Relaxed structures from a DFT study of interstitial Cl in amorphous In-Ga-Zn oxide (In:Ga:Zn = 1:3:2)

They can include metastable forms and reference structures, such as a clean host or a free molecule. Learned potentials proposed many of the starting structures, and made any amorphous part.

A periodic cell (ClGa36In12O96Zn24, charge -1), relaxed in r2SCAN:
169
Lattice="12.9185 0 0 0 12.9185 0 0 0 12.9185" pbc="T T T"
O 2.508 2.307 0.053
O 10.666 11.824 0.185
Ga 10.352 4.781 0.264
O 2.044 5.16 0.37
Zn 4.734 8.923 0.384
O 6.716 3.114 0.611
O 4.707 10.96 0.595
Zn 6.533 1.281 0.665
O 7.113 12.342 0.704
Zn 7.56 6.26 0.785
Ga 11.002 1.684 0.876
In 2.557 11.233 0.946
O 1.309 7.878 1.052
O 11.361 3.496 1.153
O 5.602 5.507 1.323
O 11.343 8.09 1.252
O 0.444 10.754 1.347
O 12.516 0.758 1.443
O 8.427 9.753 1.403
In 8.988 11.956 1.439
O 9.279 5.604 1.456
Ga 11.991 11.915 1.46
Zn 1.426 1.545 1.571
Ga 5.668 12.004 1.885
O 9.667 1.095 1.981
Ga 5.629 3.822 1.966
Ga 12.812 7.355 2.103
O 2.531 0.052 2.207
O 4.936 8.414 2.259
Zn 10.156 9.198 2.301
In 2.202 4.744 2.401
O 7.341 7.271 2.423
O 5.883 0.861 2.558
O 0.019 5.626 2.62
O 0.948 3.122 2.654
O 3.955 3.369 2.682
Ga 5.417 6.705 2.69
Zn 6.909 9.159 2.715
Ga 12.216 3.932 2.77
O 2.614 10.08 2.777
O 10.996 10.952 2.765
Zn 3 8.185 2.945
O 3.362 6.272 3.179
Zn 8.998 6.483 3.196
O 5.846 10.803 3.24
Zn 0.698 10.271 3.338
O 6.676 3.594 3.488
O 8.489 11.811 3.504
O 0.169 8.446 3.554
Zn 9.984 1.781 3.845
Ga 6.734 1.759 3.942
O 9.976 8.091 3.917
Ga 2.349 12.775 4.026
O 10.987 3.551 4.096
Zn 4.077 10.37 4.108
Ga 10.141 11.697 4.248
Ga 3.796 2.576 4.361
O 5.76 6.216 4.457
O 0.753 11.901 4.465
O 11.075 0.267 4.646
O 2.304 1.553 4.74
O 8.72 5.313 4.744
Zn 7.098 11.205 4.695
O 8.301 1.624 4.817
O 7.313 9.157 4.842
Ga 6.962 4.838 4.925
Zn 12.063 7.626 4.872
O 3.789 8.635 4.888
O 3.767 12.048 4.891
Zn 3.86 5.598 5.102
O 5.329 1.805 5.184
Ga 9.083 8.883 5.328
Cl 1.259 5.971 5.436
Ga 10.351 4.721 5.456
O 3.36 3.825 5.63
O 9.978 10.513 5.643
Ga 12.6 12.841 5.643
O 11.202 6.295 5.894
In 5.657 8.133 5.873
Zn 4.79 0.045 6.196
O 6.715 12.164 6.262
In 2.411 8.027 6.446
Zn 7.997 0.747 6.541
O 12.791 1.515 6.479
O 6.204 4.291 6.47
O 12.876 8.577 6.497
In 1.85 2.461 6.679
O 4.143 6.744 6.675
O 9.378 8.288 7.027
Ga 5.362 2.756 7.072
O 10.333 3.838 7.062
O 6.873 6.914 7.077
O 2.223 10.009 7.081
O 9.752 0.282 7.213
O 3.808 1.621 7.275
O 5.45 9.673 7.337
O 12.544 11.736 7.288
In 10.901 1.936 7.607
In 11.297 7.641 7.63
Ga 0.428 10.008 7.6
In 10.21 11.223 7.652
O 6.792 1.722 7.802
O 0.776 3.808 7.856
Zn 0.838 5.657 7.94
Ga 6.388 11.178 7.921
In 5.38 5.771 8.043
O 4.769 12.274 8.086
Ga 8.146 7.553 8.175
O 1.908 7.154 8.282
O 8.177 10.983 8.363
O 11.346 9.609 8.472
In 3.744 10.422 8.477
O 4.776 3.851 8.569
O 1.624 1.425 8.742
Zn 10.505 4.955 8.686
Zn 0.269 0.007 8.83
Ga 3.379 0.627 8.831
O 12.099 6.246 8.871
O 9.142 6.261 9.096
O 9.307 2.279 9.339
O 11.993 1.51 9.363
Ga 0.408 2.875 9.431
O 2.525 11.923 9.398
Ga 7.586 1.689 9.455
O 0.828 9.608 9.48
O 7.543 8.398 9.682
Ga 1.993 8.116 9.836
O 3.697 8.854 9.844
O 5.462 6.722 9.901
O 5.709 10.585 9.946
O 11.555 3.961 10.025
O 10.365 11.524 9.961
Ga 8.528 11.486 10.094
Ga 4.871 3.186 10.241
Ga 5.697 8.629 10.198
Ga 11.925 10.135 10.153
O 3.929 1.597 10.329
O 7.463 0.084 10.358
O 6.695 2.915 10.599
O 12.828 11.783 10.577
Ga 10.419 2.71 10.718
Zn 12.714 5.558 10.733
Zn 8.121 6.76 10.695
O 1.141 3.95 10.751
Ga 1.709 11.313 10.927
O 1.246 6.993 11.101
Zn 11.196 12.629 11.368
O 4.167 4.275 11.515
O 11.792 9.071 11.639
Zn 5.06 6.052 11.715
O 8.058 10.806 11.697
In 6.065 11.767 11.666
O 7.094 5.624 11.92
O 10.882 1.48 11.978
Ga 7.478 3.827 12.001
O 9.325 3.761 11.968
Ga 2.418 3.878 12.037
Ga 3.43 1.02 12.056
O 6.258 8.679 12.109
O 2.037 9.948 12.108
O 11.406 5.964 12.205
O 9.037 7.764 12.194
O 2.255 12.575 12.198
Ga 10.847 7.697 12.43
O 5.112 0.534 12.495
O 3.908 7.355 12.54
Ga 7.973 9.221 12.556
Ga 2.183 6.904 12.678
Zn 0.374 9.319 12.884

A periodic cell (ClGa36In12O96Zn24, charge -1), relaxed in HSE06:
169
Lattice="12.9185 0 0 0 12.9185 0 0 0 12.9185" pbc="T T T"
O 2.526 2.312 0.047
O 10.66 11.836 0.208
Ga 10.35 4.783 0.266
O 2.055 5.16 0.365
Zn 4.737 8.916 0.383
O 6.702 3.109 0.61
O 4.697 10.966 0.611
Zn 6.503 1.274 0.665
O 7.116 12.337 0.702
Zn 7.55 6.238 0.8
Ga 11.007 1.689 0.871
O 1.281 7.869 1.016
In 2.556 11.241 0.956
O 11.355 3.5 1.159
O 5.616 5.502 1.347
O 11.332 8.076 1.251
O 0.446 10.771 1.345
O 12.515 0.762 1.437
O 8.43 9.759 1.398
In 8.984 11.967 1.446
O 9.276 5.602 1.454
Ga 11.991 11.924 1.473
Zn 1.43 1.547 1.564
Ga 5.682 11.988 1.884
O 9.681 1.091 1.978
Ga 5.63 3.819 1.975
Ga 12.81 7.352 2.092
O 2.516 0.046 2.218
O 4.942 8.405 2.259
Zn 10.163 9.201 2.302
In 2.21 4.746 2.389
O 7.343 7.271 2.432
O 5.888 0.843 2.557
O 0.958 3.135 2.643
O 0.027 5.628 2.618
O 3.96 3.37 2.688
Ga 5.431 6.706 2.701
Zn 6.92 9.156 2.721
Ga 12.225 3.937 2.768
O 2.616 10.069 2.775
O 11.02 10.946 2.78
Zn 3.026 8.182 2.974
O 3.361 6.262 3.18
Zn 8.998 6.48 3.201
O 5.856 10.801 3.244
Zn 0.699 10.268 3.329
O 6.679 3.586 3.49
O 0.156 8.444 3.537
O 8.51 11.791 3.498
Zn 9.985 1.775 3.846
Ga 6.722 1.756 3.941
O 9.964 8.098 3.922
Ga 2.342 12.774 4.035
O 10.999 3.552 4.094
Zn 4.08 10.374 4.102
Ga 10.154 11.681 4.253
Ga 3.785 2.583 4.368
O 5.766 6.209 4.46
O 0.753 11.899 4.476
O 11.074 0.253 4.657
O 8.725 5.295 4.743
Zn 7.114 11.2 4.696
O 2.307 1.546 4.753
O 8.291 1.6 4.803
Ga 6.966 4.832 4.923
Zn 12.068 7.636 4.877
O 3.817 8.638 4.904
O 7.314 9.153 4.859
O 3.756 12.044 4.894
Zn 3.869 5.598 5.104
O 5.32 1.811 5.179
Ga 9.082 8.88 5.337
Cl 1.267 6.035 5.434
Ga 10.361 4.717 5.456
O 3.312 3.835 5.608
Ga 12.599 12.836 5.65
O 9.956 10.518 5.658
O 11.209 6.29 5.894
In 5.67 8.134 5.889
Zn 4.785 0.048 6.189
O 6.711 12.164 6.259
Zn 8.006 0.743 6.54
O 12.794 1.505 6.488
O 6.191 4.286 6.456
In 2.461 8.025 6.468
O 12.829 8.607 6.497
In 1.853 2.457 6.678
O 4.163 6.74 6.682
O 9.371 8.26 7.024
Ga 5.384 2.75 7.085
O 10.343 3.822 7.055
O 6.869 6.909 7.083
O 2.234 9.989 7.094
O 9.765 0.283 7.223
O 3.821 1.635 7.279
O 5.445 9.674 7.346
O 12.552 11.727 7.292
In 10.908 1.933 7.612
In 11.292 7.659 7.625
Ga 0.437 10.007 7.59
In 10.201 11.226 7.661
O 6.81 1.724 7.807
O 0.805 3.808 7.855
Zn 0.805 5.666 7.9
Ga 6.381 11.179 7.911
In 5.388 5.77 8.045
O 4.758 12.269 8.082
Ga 8.146 7.537 8.18
O 1.9 7.151 8.268
O 8.167 11.001 8.365
O 11.296 9.611 8.489
In 3.745 10.427 8.493
O 4.814 3.855 8.574
O 1.632 1.419 8.725
Zn 10.488 4.952 8.68
Zn 0.267 0.01 8.825
Ga 3.381 0.629 8.826
O 12.079 6.25 8.847
O 9.109 6.235 9.102
O 12.008 1.524 9.35
O 9.312 2.277 9.352
Ga 0.419 2.879 9.419
O 2.534 11.924 9.415
Ga 7.593 1.693 9.464
O 0.8 9.589 9.454
O 7.535 8.394 9.672
Ga 1.983 8.114 9.816
O 3.685 8.851 9.831
O 5.457 6.733 9.888
O 11.547 3.964 10.019
O 5.693 10.586 9.956
O 10.359 11.538 9.968
Ga 11.927 10.13 10.145
Ga 8.528 11.498 10.092
Ga 4.875 3.184 10.241
Ga 5.699 8.635 10.196
O 3.924 1.602 10.323
O 7.462 0.088 10.357
O 6.693 2.909 10.609
O 12.829 11.777 10.573
Ga 10.421 2.719 10.724
Zn 12.699 5.557 10.725
Zn 8.119 6.77 10.706
O 1.128 3.935 10.759
Ga 1.708 11.347 10.946
O 1.253 6.986 11.082
Zn 11.193 12.623 11.381
O 4.154 4.278 11.493
O 11.793 9.078 11.639
Zn 5.05 6.056 11.691
O 8.044 10.806 11.684
In 6.075 11.767 11.657
O 7.089 5.618 11.923
Ga 3.437 1.023 12.049
O 10.891 1.486 11.975
Ga 7.476 3.825 12.008
O 9.321 3.755 11.979
Ga 2.415 3.878 12.03
O 6.26 8.688 12.107
O 2.036 9.979 12.11
O 11.389 5.968 12.199
O 9.043 7.786 12.181
O 2.254 12.593 12.217
Ga 10.848 7.704 12.427
O 5.117 0.521 12.464
O 3.901 7.351 12.536
Ga 7.975 9.23 12.554
Ga 2.177 6.902 12.663
Zn 0.379 9.332 12.881
